Relaxed structures: P-3m1 CaO2H2(0001) on Fm-3m PbSe(100)

5 cells of CaO2H2(0001) on 3 of PbSe(100), with [1-100] along [001]; the film is strained by +3.2% and −0.7% in the plane and −1.0% along its normal. The learned potential PET-MAD placed the film on the substrate, for up to three pairs of terminations. DFT then relaxed up to 6 Å on each side of the interface, with the rest of the substrate held and the rest of the film rigid, and the same atoms of each slab alone.

The interface (20 Ca, 40 H, 40 O, 24 Pb and 24 Se atoms), relaxed in r2SCAN+rVV10:
148
Lattice="4.3452 4.3452 0 -8.6904 4.3452 0 0 0 56" pbc="T T F"
Pb -2.178 2.171 7.105
Pb 2.167 2.171 7.105
Se -4.348 4.338 7.084
Se -0.003 4.338 7.084
Pb -2.178 6.516 7.105
Se -4.348 8.683 7.084
Se -2.177 2.169 9.99
Se 2.168 2.169 9.99
Pb -4.349 4.345 9.982
Pb -0.004 4.345 9.982
Pb 4.342 4.345 9.982
Se -2.177 6.514 9.99
Se 0 0 13.191
Pb -2.173 2.173 13.191
Pb 2.173 2.173 13.191
Se -4.345 4.345 13.191
Se 0 4.345 13.191
Pb -2.173 6.518 13.191
Pb 0 0 16.264
Se -2.173 2.173 16.264
Se 2.173 2.173 16.264
Pb -4.345 4.345 16.264
Pb 0 4.345 16.264
Se -2.173 6.518 16.264
Se 0 0 19.336
Pb -2.173 2.173 19.336
Pb 2.173 2.173 19.336
Se -4.345 4.345 19.336
Se 0 4.345 19.336
Pb -2.173 6.518 19.336
Pb 0 0 22.409
Se -2.173 2.173 22.409
Se 2.173 2.173 22.409
Pb -4.345 4.345 22.409
Pb 0 4.345 22.409
Se -2.173 6.518 22.409
Pb -2.186 2.171 25.571
Pb 2.159 2.165 25.575
Se -4.367 4.34 25.599
Se -0.022 4.339 25.593
Se 4.325 4.34 25.599
Pb -2.196 6.52 25.575
Se -2.216 2.148 28.496
Se 2.139 2.157 28.518
Pb -0.01 4.361 28.532
Se -2.21 6.504 28.517
Pb 0.01 0.058 28.577
Pb -4.324 4.368 28.568
H 2.189 3.746 30.622
H -0.682 6.589 30.624
H -1.437 2.983 30.66
H -7.015 5.273 30.69
H -3.509 6.086 30.684
O 2.228 4.013 31.547
O -7.358 4.896 31.512
O -3.872 5.762 31.518
O -0.408 6.655 31.546
O -1.209 3.216 31.569
Ca -2.728 1.697 32.602
Ca 0.75 2.576 32.712
Ca -5.317 4.318 32.659
Ca -1.849 5.176 32.713
Ca -4.452 7.799 32.661
O -0.727 1.101 33.781
O -3.325 3.699 33.78
O 0.174 4.599 33.801
O -5.901 6.329 33.797
O -2.441 7.216 33.799
H -0.774 1.096 34.744
H -3.336 3.652 34.743
H 0.212 4.638 34.763
H -5.855 6.306 34.761
H -2.466 7.266 34.762
H -1.267 3.174 35.305
H 2.198 3.993 35.306
H -7.38 4.931 35.305
H -3.853 5.751 35.306
H -0.449 6.635 35.306
O -1.277 3.164 36.268
O 2.199 4.033 36.268
O -7.36 4.902 36.268
O -3.884 5.771 36.268
O -0.408 6.64 36.268
Ca -2.739 1.702 37.399
Ca 0.737 2.571 37.399
Ca -5.346 4.309 37.399
Ca -1.87 5.178 37.399
Ca -4.477 7.785 37.399
O -0.724 1.107 38.528
O -3.331 3.714 38.528
O 0.145 4.583 38.528
O -5.938 6.322 38.528
O -2.462 7.191 38.528
H -0.717 1.112 39.495
H -3.324 3.719 39.495
H 0.152 4.588 39.495
H -5.932 6.326 39.495
H -2.455 7.195 39.495
H -1.281 3.161 39.985
H 2.195 4.03 39.985
H -7.364 4.899 39.985
H -3.888 5.768 39.985
H -0.412 6.637 39.985
O -1.277 3.164 40.952
O 2.199 4.033 40.952
O -7.36 4.902 40.952
O -3.884 5.771 40.952
O -0.408 6.64 40.952
Ca -2.739 1.702 42.083
Ca 0.737 2.571 42.083
Ca -5.346 4.309 42.083
Ca -1.87 5.178 42.083
Ca -4.477 7.785 42.083
O -0.724 1.107 43.212
O -3.331 3.714 43.212
O 0.145 4.583 43.212
O -5.938 6.322 43.212
O -2.462 7.191 43.212
H -0.721 1.111 44.173
H -3.328 3.718 44.173
H 0.148 4.587 44.173
H -5.935 6.325 44.173
H -2.459 7.194 44.173
H -1.29 3.161 44.732
H 2.186 4.03 44.732
H -7.374 4.899 44.732
H -3.897 5.768 44.732
H -0.421 6.637 44.732
O -1.285 3.169 45.693
O 2.191 4.038 45.693
O -7.368 4.907 45.693
O -3.892 5.776 45.693
O -0.416 6.645 45.693
Ca -2.749 1.704 46.823
Ca 0.727 2.573 46.823
Ca -5.356 4.311 46.823
Ca -1.88 5.181 46.823
Ca -4.487 7.788 46.823
O -0.742 1.105 47.939
O -3.349 3.712 47.939
O 0.127 4.581 47.939
O -5.956 6.319 47.939
O -2.48 7.189 47.939
H -0.726 1.112 48.897
H -3.333 3.719 48.897
H 0.143 4.588 48.897
H -5.94 6.326 48.897
H -2.464 7.195 48.897

The strained slab of P-3m1 CaO2H2(0001) alone (20 Ca, 40 H and 40 O atoms), relaxed in r2SCAN+rVV10:
100
Lattice="4.3452 4.3452 0 -8.6904 4.3452 0 0 0 32" pbc="T T F"
H -1.249 3.169 6.843
H 2.224 4.037 6.845
H -7.338 4.909 6.844
H -3.861 5.781 6.843
H -0.381 6.649 6.842
O -1.245 3.185 7.802
O 2.23 4.054 7.804
O -7.33 4.924 7.803
O -3.853 5.794 7.802
O -0.376 6.662 7.801
Ca -2.712 1.718 8.92
Ca 0.764 2.587 8.922
Ca -5.319 4.325 8.919
Ca -1.843 5.195 8.918
Ca -4.451 7.801 8.922
O -0.701 1.123 10.049
O -3.308 3.731 10.047
O 0.168 4.6 10.048
O -5.915 6.337 10.049
O -2.438 7.206 10.047
H -0.703 1.125 11.012
H -3.304 3.737 11.011
H 0.168 4.606 11.012
H -5.914 6.337 11.012
H -2.434 7.208 11.011
H -1.283 3.167 11.564
H 2.191 4.034 11.564
H -7.37 4.904 11.564
H -3.892 5.776 11.564
H -0.412 6.646 11.564
O -1.286 3.171 12.527
O 2.19 4.04 12.527
O -7.37 4.909 12.527
O -3.893 5.778 12.527
O -0.417 6.647 12.527
Ca -2.748 1.709 13.659
Ca 0.728 2.578 13.659
Ca -5.355 4.316 13.659
Ca -1.879 5.186 13.659
Ca -4.486 7.793 13.659
O -0.733 1.115 14.788
O -3.341 3.722 14.788
O 0.136 4.591 14.788
O -5.948 6.329 14.788
O -2.471 7.198 14.788
H -0.727 1.119 15.755
H -3.334 3.727 15.755
H 0.142 4.596 15.755
H -5.941 6.334 15.755
H -2.465 7.203 15.755
H -1.29 3.168 16.244
H 2.186 4.037 16.244
H -7.373 4.906 16.244
H -3.897 5.775 16.244
H -0.421 6.644 16.244
O -1.286 3.171 17.211
O 2.19 4.04 17.211
O -7.37 4.909 17.211
O -3.893 5.778 17.211
O -0.417 6.647 17.211
Ca -2.748 1.709 18.342
Ca 0.728 2.578 18.342
Ca -5.355 4.316 18.342
Ca -1.879 5.186 18.342
Ca -4.486 7.793 18.342
O -0.733 1.115 19.471
O -3.341 3.722 19.471
O 0.136 4.591 19.471
O -5.948 6.329 19.471
O -2.471 7.198 19.471
H -0.73 1.118 20.433
H -3.337 3.725 20.433
H 0.139 4.594 20.433
H -5.944 6.332 20.433
H -2.468 7.201 20.433
H -1.3 3.168 20.991
H 2.177 4.037 20.991
H -7.383 4.906 20.991
H -3.907 5.775 20.991
H -0.431 6.644 20.991
O -1.294 3.176 21.953
O 2.182 4.045 21.953
O -7.377 4.914 21.953
O -3.901 5.783 21.953
O -0.425 6.652 21.953
Ca -2.758 1.712 23.082
Ca 0.718 2.581 23.082
Ca -5.366 4.319 23.082
Ca -1.889 5.188 23.082
Ca -4.497 7.795 23.082
O -0.751 1.112 24.199
O -3.358 3.72 24.199
O 0.118 4.589 24.199
O -5.965 6.327 24.199
O -2.489 7.196 24.199
H -0.735 1.119 25.157
H -3.342 3.726 25.157
H 0.134 4.595 25.157
H -5.949 6.333 25.157
H -2.473 7.202 25.157
